Relaxed crystal structures

TiMoP (P-62m), relaxed in r2SCAN:
{"group": "P-62m", "cell": {"a": 6.717, "c": 3.287}, "sites": [["Ti", "3f", 0.4028, 0, 0], ["Mo", "3g", 0.7415, 0, 0.5], ["P", "1a", 0, 0, 0], ["P", "2d", "1/3", "2/3", 0.5]]}

GaGeP (P3m1), relaxed in r2SCAN:
{"group": "P3m1", "cell": {"a": 3.91, "c": 9.576}, "sites": [["Ge", "1a", 0, 0, 0], ["Ga", "1a", 0, 0, 0.2569], ["P", "1b", "1/3", "2/3", 0.3394], ["Ga", "1b", "1/3", "2/3", 0.5845], ["P", "1c", "2/3", "1/3", 0.6656], ["Ge", "1c", "2/3", "1/3", 0.9112]]}

InGeP (P3m1), relaxed in r2SCAN:
{"group": "P3m1", "cell": {"a": 4.116, "c": 10.165}, "sites": [["Ge", "1a", 0, 0, 0], ["In", "1a", 0, 0, 0.261], ["P", "1b", "1/3", "2/3", 0.3522], ["In", "1b", "1/3", "2/3", 0.6011], ["P", "1c", "2/3", "1/3", 0.6903], ["Ge", "1c", "2/3", "1/3", 0.922]]}

InGeP (Imm2), relaxed in r2SCAN:
{"group": "Imm2", "cell": {"a": 4.136, "b": 4.1, "c": 17.68}, "sites": [["In", "2a", 0, 0, 0], ["P", "2b", 0, 0.5, 0.0869], ["In", "2a", 0, 0, 0.6703], ["P", "2b", 0, 0.5, 0.7574], ["Ge", "2a", 0, 0, 0.3331], ["Ge", "2b", 0, 0.5, 0.4101]]}

InGeP (Imm2), relaxed in r2SCAN:
{"group": "Imm2", "cell": {"a": 12.325, "b": 4.101, "c": 5.88}, "sites": [["Ge", "2a", 0, 0, 0.985], ["Ge", "2b", 0, 0.5, 0.2183], ["In", "4c", 0.3344, 0, -0.0016], ["P", "4c", 0.1586, 0, 0.7613]]}

InSnP (P3m1), relaxed in r2SCAN:
{"group": "P3m1", "cell": {"a": 4.339, "c": 10.64}, "sites": [["Sn", "1a", 0, 0, 0], ["In", "1a", 0, 0, 0.2659], ["P", "1b", "1/3", "2/3", 0.3422], ["In", "1b", "1/3", "2/3", 0.5821], ["P", "1c", "2/3", "1/3", 0.6561], ["Sn", "1c", "2/3", "1/3", 0.8957]]}

InGeP (R3m), relaxed in r2SCAN:
{"group": "R3m", "cell": {"a": 4.106, "c": 30.632}, "sites": [["Ge", "3a", 0, 0, 0], ["In", "3a", 0, 0, 0.0868], ["P", "3a", 0, 0, 0.784], ["In", "3a", 0, 0, 0.8665], ["P", "3a", 0, 0, 0.563], ["Ge", "3a", 0, 0, 0.6404]]}

MoSiP (C2/m), relaxed in r2SCAN:
{"group": "C2/m", "cell": {"a": 8.69, "b": 3.151, "c": 7.433, "beta": 116.83}, "sites": [["Mo", "4i", 0.152, 0, 0.1831], ["P", "4i", 0.4085, 0, 0.1132], ["Si", "4i", 0.1494, 0, 0.5323]]}

TcSiP (Cmc21), relaxed in r2SCAN:
{"group": "Cmc2_1", "cell": {"a": 3.036, "b": 11.3, "c": 5.005}, "sites": [["Tc", "4a", 0, 0.1003, 0], ["P", "4a", 0, 0.2959, 0.7946], ["Si", "4a", 0, 0.4317, 0.1127]]}

TcSiP (C2/m), relaxed in r2SCAN:
{"group": "C2/m", "cell": {"a": 8.594, "b": 3.062, "c": 7.453, "beta": 120.78}, "sites": [["Tc", "4i", 0.1647, 0, 0.2166], ["Si", "4i", 0.3896, 0, 0.0883], ["P", "4i", 0.1347, 0, 0.5233]]}

TcSiP (Cm), relaxed in r2SCAN:
{"group": "Cm", "cell": {"a": 8.507, "b": 3.055, "c": 7.448, "beta": 119.3}, "sites": [["Tc", "2a", 0.16, 0, 0.208], ["Tc", "2a", 0.8489, 0, 0.7997], ["Si", "2a", 0.3973, 0, 0.1061], ["P", "2a", 0.6086, 0, 0.9125], ["Si", "2a", 0.1376, 0, 0.5283], ["P", "2a", 0.8524, 0, 0.4736]]}

MnSiP (C2/m), relaxed in r2SCAN:
{"group": "C2/m", "cell": {"a": 8.308, "b": 2.906, "c": 7.018, "beta": 121.1}, "sites": [["Mn", "4i", 0.1642, 0, 0.2156], ["Si", "4i", 0.3952, 0, 0.0941], ["P", "4i", 0.1402, 0, 0.5264]]}
